Relaxed structures from a DFT study of an O vacancy in a stack of orthorhombic Hf0.5Zr0.5O2 between W(001) electrodes with 6.0 more O per nm²

They can include metastable forms and reference structures, such as a clean host or a free molecule. Learned potentials proposed many of the starting structures, and made any amorphous part.

A periodic cell (Hf30O135W78Zr30), relaxed in r2SCAN:
273
Lattice="11.3919 0 0 0.3881 11.6729 0 0.3466 0.543 26.3883" pbc="T T T"
W 9.794 0.25 0.014
W 6.646 6.809 0.009
W 4.002 8.633 0.032
W 8.418 9.373 0.023
W 2.892 1.39 0.081
W 0.364 3.094 0.051
W 2.23 5.827 0.078
W 0.665 0.838 1.537
W 5.115 1.909 1.52
W 6.967 4.512 1.514
W 8.846 7.123 1.54
W 1.828 8.098 1.539
W 6.22 9.049 1.52
W 10.638 9.771 1.53
W 8.041 11.668 1.546
W 9.505 2.598 1.56
W 2.553 3.635 1.567
W 11.346 5.307 1.587
W 4.407 6.378 1.56
W 3.688 10.846 1.562
W 9.879 0.412 3.129
W 2.909 1.373 3.147
W 7.31 2.247 3.127
W 4.758 4.07 3.13
W 9.155 4.911 3.134
W 6.611 6.75 3.131
W 8.453 9.414 3.13
W 1.466 10.32 3.139
W 5.871 11.25 3.127
W 0.324 3.117 3.178
W 2.183 5.835 3.175
W 11.022 7.6 3.15
W 4.038 8.557 3.157
W 6.252 8.976 4.639
W 10.665 9.869 4.649
W 0.701 0.902 4.663
W 5.116 1.803 4.661
W 9.507 2.678 4.699
W 2.535 3.595 4.684
W 6.947 4.484 4.673
W 11.354 5.37 4.712
W 4.387 6.284 4.652
W 8.814 7.18 4.674
W 1.839 8.078 4.656
W 3.688 10.786 4.669
W 8.08 11.662 4.691
W 9.901 0.451 6.229
W 2.909 1.345 6.23
W 7.303 2.231 6.252
W 0.267 3.19 6.348
W 4.745 3.977 6.314
W 9.126 4.957 6.25
W 2.19 5.809 6.312
W 6.568 6.713 6.254
W 11.041 7.641 6.272
W 4.052 8.524 6.313
W 8.501 9.449 6.287
W 1.534 10.315 6.255
W 5.912 11.149 6.261
W 4.395 6.295 7.647
W 0.751 0.893 7.731
W 6.287 8.962 7.717
W 10.733 9.991 7.699
W 5.159 1.439 7.809
W 9.234 2.604 7.834
W 2.549 3.476 7.78
W 8.713 7.135 7.778
W 1.787 8.017 7.753
W 7.046 4.545 7.885
W 11.301 5.599 7.905
W 3.64 11.014 7.874
W 8.284 11.668 8.056
O 6.326 1.077 9.3
O 1.51 2.085 9.312
O 8.287 3.716 9.336
O 9.874 6.303 9.276
O 11.814 11.475 9.343
O 9.048 1.146 9.431
O 10.528 9.05 9.437
O 4.236 6.753 9.543
O 7.756 7.767 9.53
O 5.522 9.325 9.494
O 3.103 4.083 9.589
O 6.261 5.061 9.794
O 1.781 8.199 9.753
O 3.263 10.532 9.788
O 0.78 5.655 9.861
O 8.228 10.601 9.906
O 10.663 3.296 10.349
Zr 8.103 5.863 10.433
Zr 1.76 0.391 10.513
Zr 11.323 7.436 10.517
Zr 3.692 8.569 10.468
Zr 10.223 10.832 10.503
Zr 1.153 3.83 10.639
Zr 4.408 5.116 10.795
Zr 7.067 9.2 10.878
Zr 5.248 1.22 10.993
Zr 8.983 2.504 10.987
O 9.791 6.544 11.839
O 7.09 1.891 11.888
O 8.258 4.348 11.924
O 3.756 6.814 11.948
O 10.674 9.129 11.887
O 6.256 11.207 11.856
O 0.743 11.296 11.879
O 3.454 0.55 12.026
O 1.347 2.064 11.969
O 2.817 4.38 12.031
O 5.269 8.881 11.959
O 7.342 7.335 12.106
O 9.308 0.45 12.161
O 4.795 2.821 12.169
O 2.869 9.573 12.302
O 1.071 7.44 12.394
O 5.688 5.204 12.5
O 8.219 9.788 12.535
O 0.468 4.764 12.568
O 9.965 2.742 12.858
Hf 0.985 9.441 13.11
Hf 4.565 10.49 13.139
Hf 11.175 1.156 13.245
Hf 2.973 2.545 13.203
Hf 6.654 3.546 13.191
Hf 9.977 4.784 13.204
Hf 2.119 5.931 13.231
Hf 5.465 7.125 13.211
Hf 9.202 8.105 13.162
Hf 7.897 11.75 13.165
O 7.285 1.802 14.404
O 9.727 6.461 14.439
O 5.207 8.829 14.445
O 10.62 8.947 14.439
O 0.73 11.11 14.41
O 6.134 11.294 14.379
O 1.269 1.957 14.488
O 2.794 4.117 14.535
O 8.134 4.336 14.459
O 3.717 6.621 14.473
O 3.753 1.462 14.786
O 5.484 3.531 14.903
O 7.923 8.179 14.862
O 1.687 8.505 14.895
O 3.432 10.558 14.865
O 8.582 10.896 14.947
O 10.032 1.167 15.019
O 1.074 5.891 15.041
O 6.136 6.217 14.991
O 10.602 3.951 15.098
Zr 5.596 1.496 15.713
Zr 8.945 2.755 15.697
Zr 3.538 8.496 15.742
Zr 6.885 9.734 15.692
Zr 2.04 0.404 15.76
Zr 1.096 3.871 15.817
Zr 4.435 5.078 15.771
Zr 8.017 6.172 15.752
Zr 11.37 7.426 15.755
Zr 10.457 10.834 15.755
O 7.413 1.993 16.968
O 8.305 4.494 17.009
O 9.831 6.684 17.001
O 5.375 9.011 16.997
O 10.772 9.168 17.004
O 0.892 11.364 16.978
O 6.277 11.496 16.963
O 1.437 2.183 17.06
O 2.94 4.368 17.105
O 3.829 6.855 17.052
O 3.258 0.468 17.449
O 4.962 2.515 17.439
O 2.923 9.552 17.441
O 8.104 9.784 17.431
O 10.121 2.78 17.5
O 5.663 5.126 17.483
O 7.398 7.18 17.511
O 1.179 7.457 17.502
O 9.864 11.818 17.539
O 0.502 4.855 17.574
Hf 6.707 3.546 18.24
Hf 7.959 11.785 18.234
Hf 11.193 1.231 18.283
Hf 3.103 2.488 18.33
Hf 9.987 4.793 18.271
Hf 5.513 7.12 18.307
Hf 9.111 8.22 18.278
Hf 1.052 9.479 18.255
Hf 4.67 10.541 18.26
Hf 2.202 5.901 18.363
O 7.327 1.784 19.52
O 8.218 4.269 19.547
O 9.717 6.462 19.542
O 10.651 8.954 19.526
O 0.759 11.122 19.505
O 6.195 11.243 19.51
O 1.316 1.906 19.619
O 3.75 6.549 19.624
O 5.216 8.776 19.555
O 2.763 4.076 19.672
O 5.502 3.538 19.915
O 1.732 8.493 19.943
O 10.034 1.231 20.009
O 3.795 1.447 19.986
O 10.689 3.863 19.992
O 6.187 6.163 20.025
O 7.965 8.226 20.012
O 3.478 10.53 19.97
O 8.617 10.845 19.975
O 1.063 5.876 20.11
Zr 5.675 1.466 20.774
Zr 8.979 2.758 20.831
Zr 8.03 6.194 20.834
Zr 11.388 7.446 20.808
Zr 10.463 10.868 20.765
Zr 2.502 12.052 20.843
Zr 4.488 4.982 20.894
Zr 3.547 8.528 20.856
Zr 6.94 9.758 20.9
Zr 1.079 3.823 20.975
O 0.904 11.317 22.04
O 8.328 4.53 22.134
O 9.892 6.712 22.124
O 10.771 9.243 22.097
O 6.371 11.557 22.083
O 7.496 2.043 22.185
O 3.847 6.885 22.236
O 5.372 9.093 22.152
O 1.521 2.146 22.271
O 5.048 2.64 22.333
O 2.974 4.365 22.316
O 10.393 2.957 22.39
O 1.303 7.659 22.437
O 3.366 0.485 22.535
O 5.799 5.193 22.478
O 7.44 7.337 22.522
O 2.917 9.649 22.494
O 8.238 9.888 22.548
O 9.897 12.034 22.469
O 0.545 5.053 22.623
Hf 11.181 1.24 23.23
Hf 10.008 4.87 23.325
Hf 2.194 6.084 23.32
Hf 5.613 7.137 23.329
Hf 1.024 9.622 23.303
Hf 3.356 2.427 23.404
Hf 6.682 3.566 23.401
Hf 9.198 8.255 23.423
Hf 8.01 11.853 23.416
Hf 4.635 10.546 23.489
O 4.994 3.693 24.622
O 9.387 6.387 24.611
O 10.895 8.759 24.584
O 6.369 10.988 24.571
O 0.909 11.336 24.597
O 8.279 3.951 24.745
O 5.026 8.582 24.663
O 6.979 1.704 24.789
O 10.195 1.807 24.825
O 4.131 1.137 24.9
O 3.588 5.842 24.857
O 2.022 2.82 24.981
O 6.287 6.138 24.97
O 1.375 7.065 25.005
O 7.957 8.593 25.039
O 3.171 10.189 25.016
O 9.232 11.119 24.951
O 10.986 4.451 25.06
W 5.093 4.765 26.239
W 9.555 5.413 26.341
W 6.175 11.966 26.274
W 7.7 2.873 26.356
W 11.466 8.032 26.363
W 1.828 10.887 26.375

A periodic cell (Hf30O135W78Zr30, net moment 1 μB), relaxed in r2SCAN:
273
Lattice="11.3919 0 0 0.3881 11.6729 0 0.3466 0.543 26.3883" pbc="T T T"
W 9.302 4.972 0.015
W 6.718 6.891 0.043
W 11.208 7.633 0.003
W 4.084 8.755 0.05
W 8.506 9.476 0.037
W 1.543 10.394 -0.001
W 9.947 0.432 0.135
W 2.987 1.537 0.109
W 0.453 3.223 0.084
W 2.312 5.943 0.075
W 7.055 4.6 1.539
W 6.302 9.167 1.547
W 7.744 0.106 1.585
W 0.752 0.962 1.578
W 5.199 2.011 1.564
W 9.58 2.718 1.598
W 2.64 3.77 1.58
W 11.426 5.441 1.602
W 4.481 6.492 1.566
W 8.919 7.236 1.571
W 1.912 8.225 1.556
W 10.705 9.897 1.568
W 3.76 10.978 1.578
W 4.846 4.189 3.148
W 6.691 6.865 3.143
W 9.954 0.538 3.21
W 3 1.494 3.192
W 7.4 2.36 3.178
W 0.412 3.235 3.201
W 9.233 5.026 3.168
W 2.259 5.969 3.175
W 11.084 7.73 3.169
W 4.117 8.687 3.161
W 8.524 9.538 3.164
W 1.536 10.449 3.17
W 5.952 11.379 3.161
W 4.472 6.415 4.632
W 0.789 1.023 4.717
W 5.214 1.927 4.729
W 9.598 2.798 4.732
W 2.631 3.716 4.667
W 7.034 4.595 4.698
W 11.431 5.497 4.715
W 8.873 7.298 4.687
W 1.902 8.21 4.665
W 6.316 9.109 4.675
W 10.728 10.004 4.698
W 3.762 10.917 4.672
W 7.759 0.115 4.757
W 9.93 0.638 6.338
W 3.033 1.435 6.327
W 0.432 3.299 6.349
W 4.827 4.176 6.302
W 9.21 5.036 6.286
W 2.251 5.964 6.276
W 6.644 6.835 6.257
W 11.066 7.758 6.271
W 4.093 8.651 6.291
W 8.572 9.569 6.309
W 1.587 10.449 6.286
W 5.952 11.292 6.318
W 7.381 2.35 6.352
W 4.43 6.444 7.629
W 2.663 3.725 7.662
W 3.743 10.813 7.74
W 0.759 0.993 7.782
W 8.739 7.235 7.809
W 1.726 8.066 7.791
W 6.385 9.106 7.761
W 10.803 10.113 7.759
W 5.379 1.857 7.915
W 9.66 2.972 7.929
W 7.092 4.639 7.884
W 11.301 5.734 7.922
W 8.143 11.523 8.127
O 6.161 0.72 9.317
O 9.866 6.372 9.277
O 11.805 11.434 9.343
O 8.371 3.852 9.35
O 1.682 1.788 9.487
O 2.762 4.26 9.504
O 4.242 6.714 9.538
O 10.588 9.07 9.453
O 5.525 9.266 9.513
O 8.848 1.002 9.587
O 7.797 7.796 9.572
O 3.363 10.619 9.7
O 10.648 2.985 9.85
O 6.324 5.21 9.754
O 1.768 8.199 9.809
O 4.864 2.852 9.937
O 0.627 5.554 9.918
O 8.219 10.464 9.986
Zr 3.684 8.517 10.421
Zr 8.132 5.867 10.454
Zr 11.324 7.412 10.539
Zr 10.162 10.812 10.533
Zr 1.056 3.662 10.555
Zr 4.437 4.884 10.561
Zr 2.093 11.856 10.706
Zr 8.904 2.467 10.912
Zr 7.023 9.126 10.954
Zr 5.252 1.28 11.075
O 7.088 1.882 11.883
O 8.246 4.318 11.95
O 9.796 6.468 11.88
O 3.676 6.648 11.9
O 10.605 9.029 11.932
O 6.215 11.109 11.913
O 0.621 11.178 11.944
O 3.397 0.526 12.046
O 1.21 1.938 11.99
O 2.886 4.085 11.96
O 5.178 8.75 11.953
O 7.29 7.231 12.14
O 2.793 9.624 12.22
O 9.258 0.341 12.295
O 5.568 4.984 12.422
O 1.075 7.356 12.439
O 0.478 4.64 12.468
O 10.056 2.699 12.627
O 8.139 9.683 12.644
O 4.893 2.338 12.905
Hf 2.136 5.769 13.132
Hf 5.361 6.957 13.138
Hf 0.928 9.334 13.146
Hf 4.554 10.406 13.116
Hf 2.889 2.437 13.182
Hf 9.975 4.706 13.197
Hf 9.164 8.012 13.203
Hf 7.841 11.674 13.192
Hf 11.104 1.066 13.277
Hf 6.635 3.488 13.274
O 7.325 1.725 14.441
O 3.67 6.522 14.449
O 5.166 8.742 14.412
O 6.031 11.298 14.436
O 1.377 1.75 14.508
O 2.791 3.995 14.538
O 8.172 4.23 14.488
O 9.687 6.354 14.47
O 10.584 8.83 14.478
O 0.647 10.993 14.462
O 3.422 10.582 14.826
O 6.114 6.086 14.904
O 7.903 8.102 14.937
O 1.668 8.453 14.923
O 10.009 1.116 15.037
O 10.634 3.773 15.018
O 1.043 5.795 14.966
O 8.508 10.834 14.989
O 5.55 3.471 15.111
Zr 5.635 1.441 15.738
Zr 3.517 8.423 15.735
Zr 6.834 9.664 15.706
Zr 8.919 2.681 15.754
Zr 1.083 3.795 15.832
Zr 4.399 5.01 15.791
Zr 7.968 6.103 15.76
Zr 11.358 7.311 15.768
Zr 10.378 10.749 15.788
Zr 2.326 11.906 15.868
O 7.351 1.92 16.995
O 8.259 4.432 17.031
O 9.791 6.613 17.022
O 3.793 6.8 17.038
O 5.315 8.955 16.994
O 10.72 9.09 17.026
O 0.787 11.291 17.033
O 6.225 11.43 16.996
O 1.365 2.106 17.086
O 2.894 4.301 17.12
O 2.845 9.552 17.377
O 8.048 9.718 17.447
O 3.207 0.41 17.486
O 4.914 2.423 17.499
O 10.07 2.734 17.529
O 0.439 4.81 17.531
O 5.607 5.078 17.508
O 7.341 7.111 17.512
O 1.153 7.389 17.503
O 9.789 11.779 17.543
Hf 11.126 1.18 18.331
Hf 6.641 3.49 18.265
Hf 9.927 4.75 18.302
Hf 5.465 7.062 18.327
Hf 9.059 8.15 18.286
Hf 0.992 9.407 18.275
Hf 4.624 10.478 18.279
Hf 7.896 11.721 18.267
Hf 3.049 2.422 18.354
Hf 2.15 5.828 18.388
O 7.256 1.728 19.543
O 5.129 8.722 19.55
O 10.589 8.879 19.549
O 0.677 11.051 19.524
O 6.132 11.184 19.535
O 8.162 4.204 19.565
O 9.637 6.403 19.575
O 3.693 6.482 19.627
O 1.259 1.829 19.653
O 2.688 4.017 19.695
O 5.443 3.498 19.939
O 1.681 8.423 19.938
O 9.961 1.18 20.025
O 3.738 1.401 20.021
O 10.646 3.798 19.993
O 6.129 6.115 20.038
O 7.887 8.173 20.007
O 3.401 10.478 19.967
O 8.563 10.786 19.986
O 0.978 5.821 20.093
Zr 5.61 1.436 20.804
Zr 11.322 7.386 20.839
Zr 10.401 10.813 20.796
Zr 8.928 2.715 20.859
Zr 4.437 4.94 20.929
Zr 7.952 6.162 20.886
Zr 3.477 8.479 20.879
Zr 6.889 9.699 20.908
Zr 2.452 11.994 20.879
Zr 1.004 3.789 21.021
O 0.839 11.275 22.047
O 8.291 4.492 22.143
O 5.316 9.031 22.139
O 10.724 9.202 22.124
O 6.279 11.506 22.1
O 7.427 2.001 22.196
O 9.825 6.685 22.157
O 3.792 6.843 22.237
O 1.456 2.111 22.314
O 2.919 4.346 22.346
O 4.992 2.64 22.363
O 10.359 2.939 22.403
O 1.27 7.626 22.425
O 5.777 5.184 22.487
O 2.873 9.622 22.515
O 8.184 9.866 22.53
O 9.837 12.025 22.472
O 3.309 0.466 22.564
O 0.49 5.051 22.632
O 7.376 7.327 22.559
Hf 11.125 1.195 23.245
Hf 0.98 9.594 23.339
Hf 3.286 2.415 23.41
Hf 6.663 3.554 23.411
Hf 9.948 4.848 23.38
Hf 2.154 6.081 23.355
Hf 5.537 7.113 23.386
Hf 7.938 11.824 23.42
Hf 9.153 8.253 23.456
Hf 4.636 10.517 23.456
O 9.352 6.398 24.646
O 10.851 8.786 24.61
O 6.292 11.037 24.596
O 0.947 11.338 24.578
O 5.081 3.778 24.691
O 8.289 3.909 24.691
O 5.026 8.63 24.666
O 6.976 1.693 24.848
O 3.658 5.969 24.822
O 4.132 1.269 24.922
O 10.224 1.825 24.87
O 9.133 11.058 24.869
O 2.073 2.97 25.01
O 6.335 6.202 25.018
O 1.445 7.216 25.006
O 3.249 10.297 25.046
O 11.023 4.54 25.094
O 7.97 8.639 25.079
W 5.184 4.857 26.28
W 6.254 12.051 26.298
W 7.756 2.923 26.376

A periodic cell (Hf30O135W78Zr30), relaxed in HSE06:
273
Lattice="11.3919 0 0 0.3881 11.6729 0 0.3466 0.543 26.3883" pbc="T T T"
W 9.306 4.975 0.011
W 4.109 8.775 0.046
W 8.521 9.476 0.028
W 3.002 1.567 0.109
W 0.457 3.238 0.085
W 2.304 5.956 0.079
W 6.725 6.907 0.05
W 9.982 0.448 0.154
W 7.061 4.61 1.545
W 6.315 9.178 1.549
W 7.763 0.115 1.59
W 0.765 0.981 1.589
W 5.211 2.016 1.571
W 9.588 2.74 1.603
W 2.648 3.784 1.587
W 11.435 5.461 1.601
W 4.48 6.508 1.571
W 8.927 7.241 1.577
W 1.928 8.241 1.562
W 10.712 9.907 1.579
W 3.768 10.994 1.58
W 9.968 0.553 3.217
W 3.013 1.508 3.205
W 7.411 2.374 3.179
W 0.423 3.249 3.21
W 4.854 4.2 3.163
W 9.243 5.038 3.176
W 2.266 5.98 3.186
W 6.699 6.878 3.153
W 11.092 7.74 3.174
W 4.128 8.701 3.169
W 8.538 9.552 3.168
W 1.549 10.464 3.176
W 5.963 11.389 3.165
W 4.479 6.428 4.637
W 0.799 1.034 4.723
W 5.225 1.939 4.731
W 9.608 2.811 4.731
W 2.637 3.728 4.669
W 7.042 4.607 4.701
W 11.436 5.51 4.716
W 8.877 7.311 4.686
W 1.908 8.221 4.673
W 6.326 9.119 4.678
W 10.734 10.013 4.698
W 3.771 10.931 4.674
W 7.771 0.125 4.757
W 9.938 0.644 6.344
W 3.035 1.442 6.334
W 7.393 2.37 6.344
W 4.83 4.193 6.311
W 9.22 5.05 6.292
W 2.261 5.978 6.283
W 6.649 6.846 6.264
W 11.064 7.772 6.267
W 4.101 8.66 6.295
W 8.585 9.581 6.307
W 1.592 10.466 6.294
W 5.968 11.305 6.317
W 0.44 3.31 6.357
W 4.43 6.456 7.641
W 2.661 3.732 7.666
W 3.774 10.819 7.74
W 0.748 0.999 7.807
W 8.737 7.238 7.816
W 1.691 8.039 7.821
W 6.407 9.137 7.789
W 10.821 10.124 7.774
W 5.415 1.839 7.926
W 9.657 2.973 7.932
W 7.102 4.67 7.891
W 11.315 5.781 7.95
W 8.169 11.522 8.143
O 6.195 0.739 9.322
O 8.39 3.872 9.338
O 9.876 6.403 9.281
O 11.801 11.442 9.326
O 1.661 1.748 9.499
O 2.752 4.226 9.506
O 4.242 6.692 9.547
O 10.627 9.088 9.465
O 5.529 9.266 9.514
O 8.856 1.012 9.594
O 7.793 7.819 9.561
O 6.339 5.216 9.748
O 3.334 10.606 9.658
O 10.653 2.994 9.824
O 1.784 8.184 9.816
O 4.883 2.841 9.904
O 0.622 5.546 9.92
O 8.235 10.462 9.98
Zr 3.696 8.504 10.433
Zr 8.132 5.891 10.454
Zr 10.169 10.822 10.53
Zr 1.062 3.652 10.578
Zr 4.439 4.859 10.566
Zr 11.334 7.414 10.558
Zr 2.117 11.845 10.742
Zr 8.903 2.487 10.903
Zr 7.029 9.146 10.969
Zr 5.279 1.3 11.089
O 7.112 1.905 11.883
O 8.261 4.336 11.938
O 9.793 6.486 11.878
O 3.689 6.674 11.899
O 5.181 8.782 11.95
O 10.618 9.031 11.931
O 6.24 11.136 11.926
O 0.616 11.185 11.92
O 3.432 0.526 11.992
O 1.244 1.922 12.003
O 2.896 4.102 11.956
O 7.289 7.255 12.111
O 2.792 9.657 12.197
O 9.257 0.342 12.28
O 0.477 4.641 12.447
O 5.58 5.003 12.393
O 1.084 7.359 12.424
O 10.069 2.71 12.582
O 8.15 9.686 12.629
O 4.903 2.385 12.834
Hf 2.146 5.756 13.13
Hf 5.363 6.969 13.141
Hf 0.936 9.33 13.15
Hf 9.98 4.704 13.206
Hf 9.167 8.022 13.209
Hf 4.557 10.435 13.15
Hf 7.859 11.68 13.223
Hf 11.091 1.074 13.27
Hf 2.908 2.401 13.261
Hf 6.627 3.497 13.278
O 7.269 1.72 14.449
O 3.678 6.512 14.449
O 5.155 8.731 14.411
O 0.652 11.011 14.438
O 6.056 11.249 14.446
O 1.295 1.798 14.514
O 2.756 4.026 14.523
O 8.175 4.213 14.488
O 9.668 6.357 14.466
O 10.6 8.823 14.474
O 6.121 6.063 14.891
O 7.889 8.094 14.93
O 1.666 8.431 14.922
O 3.401 10.513 14.855
O 9.958 1.113 15.007
O 10.617 3.764 15.018
O 1.007 5.791 14.95
O 8.528 10.803 14.997
O 5.518 3.47 15.095
Zr 5.531 1.434 15.71
Zr 3.513 8.419 15.736
Zr 6.84 9.66 15.717
Zr 8.891 2.67 15.766
Zr 1.069 3.789 15.82
Zr 4.391 5.004 15.789
Zr 7.966 6.1 15.756
Zr 11.356 7.308 15.767
Zr 10.411 10.762 15.785
Zr 2.393 11.962 15.813
O 7.35 1.928 17.007
O 8.253 4.433 17.027
O 9.783 6.613 17.014
O 3.792 6.786 17.032
O 5.314 8.945 16.986
O 10.715 9.093 17.016
O 0.805 11.298 17.007
O 6.208 11.432 16.983
O 1.353 2.118 17.086
O 2.883 4.3 17.102
O 2.862 9.499 17.415
O 3.167 0.389 17.524
O 4.912 2.409 17.51
O 10.063 2.732 17.523
O 0.434 4.808 17.526
O 5.596 5.069 17.504
O 7.338 7.106 17.501
O 1.139 7.386 17.498
O 8.026 9.719 17.462
O 9.789 11.775 17.528
Hf 7.884 11.732 18.249
Hf 11.13 1.165 18.306
Hf 3.041 2.41 18.332
Hf 6.635 3.477 18.266
Hf 9.924 4.739 18.298
Hf 5.462 7.054 18.317
Hf 9.053 8.149 18.281
Hf 0.993 9.41 18.262
Hf 4.614 10.467 18.275
Hf 2.142 5.822 18.374
O 5.13 8.722 19.545
O 10.589 8.88 19.542
O 0.679 11.056 19.512
O 6.128 11.191 19.526
O 7.24 1.726 19.551
O 1.254 1.836 19.645
O 8.167 4.194 19.563
O 9.63 6.404 19.569
O 3.69 6.49 19.626
O 2.689 4.026 19.677
O 9.955 1.167 20.023
O 3.721 1.408 20.043
O 5.44 3.49 19.968
O 10.638 3.79 20.008
O 6.128 6.104 20.037
O 7.879 8.16 20.012
O 1.668 8.422 19.952
O 3.405 10.468 20
O 8.555 10.778 19.984
O 0.968 5.814 20.09
Zr 5.596 1.437 20.804
Zr 8.926 2.701 20.847
Zr 11.313 7.384 20.828
Zr 10.399 10.803 20.775
Zr 4.432 4.952 20.913
Zr 7.956 6.155 20.875
Zr 3.474 8.469 20.865
Zr 6.878 9.702 20.875
Zr 2.435 11.995 20.855
Zr 1.016 3.789 20.984
O 0.835 11.248 22.025
O 8.275 4.481 22.134
O 5.317 8.995 22.12
O 10.699 9.185 22.111
O 6.246 11.481 22.082
O 7.422 1.969 22.184
O 9.823 6.659 22.151
O 3.771 6.828 22.236
O 1.419 2.097 22.293
O 2.919 4.322 22.324
O 4.991 2.593 22.413
O 10.301 2.901 22.424
O 1.223 7.586 22.433
O 5.747 5.171 22.487
O 2.868 9.559 22.535
O 8.138 9.837 22.524
O 9.827 11.971 22.472
O 0.493 4.997 22.629
O 7.378 7.282 22.566
O 3.647 12.113 22.576
Hf 11.106 1.156 23.23
Hf 0.961 9.566 23.333
Hf 3.24 2.383 23.385
Hf 6.672 3.546 23.382
Hf 9.948 4.816 23.374
Hf 2.142 6.059 23.353
Hf 5.531 7.104 23.38
Hf 9.135 8.231 23.446
Hf 4.619 10.479 23.425
Hf 7.909 11.789 23.397
O 10.829 8.779 24.611
O 6.24 11.062 24.591
O 0.951 11.305 24.553
O 8.296 3.873 24.687
O 9.351 6.373 24.651
O 5.003 8.639 24.657
O 5.217 3.818 24.755
O 3.629 5.938 24.84
O 4.133 1.336 24.933
O 6.989 1.663 24.876
O 10.259 1.794 24.888
O 9.079 11.02 24.855
O 2.086 2.99 25.017
O 6.32 6.246 25.042
O 1.468 7.25 25.01
O 11.028 4.548 25.102
O 7.966 8.623 25.086
O 3.269 10.325 25.063
W 5.203 4.881 26.308
W 6.276 12.067 26.286
W 7.767 2.905 26.365
W 11.579 8.225 26.381
W 1.898 10.896 26.375
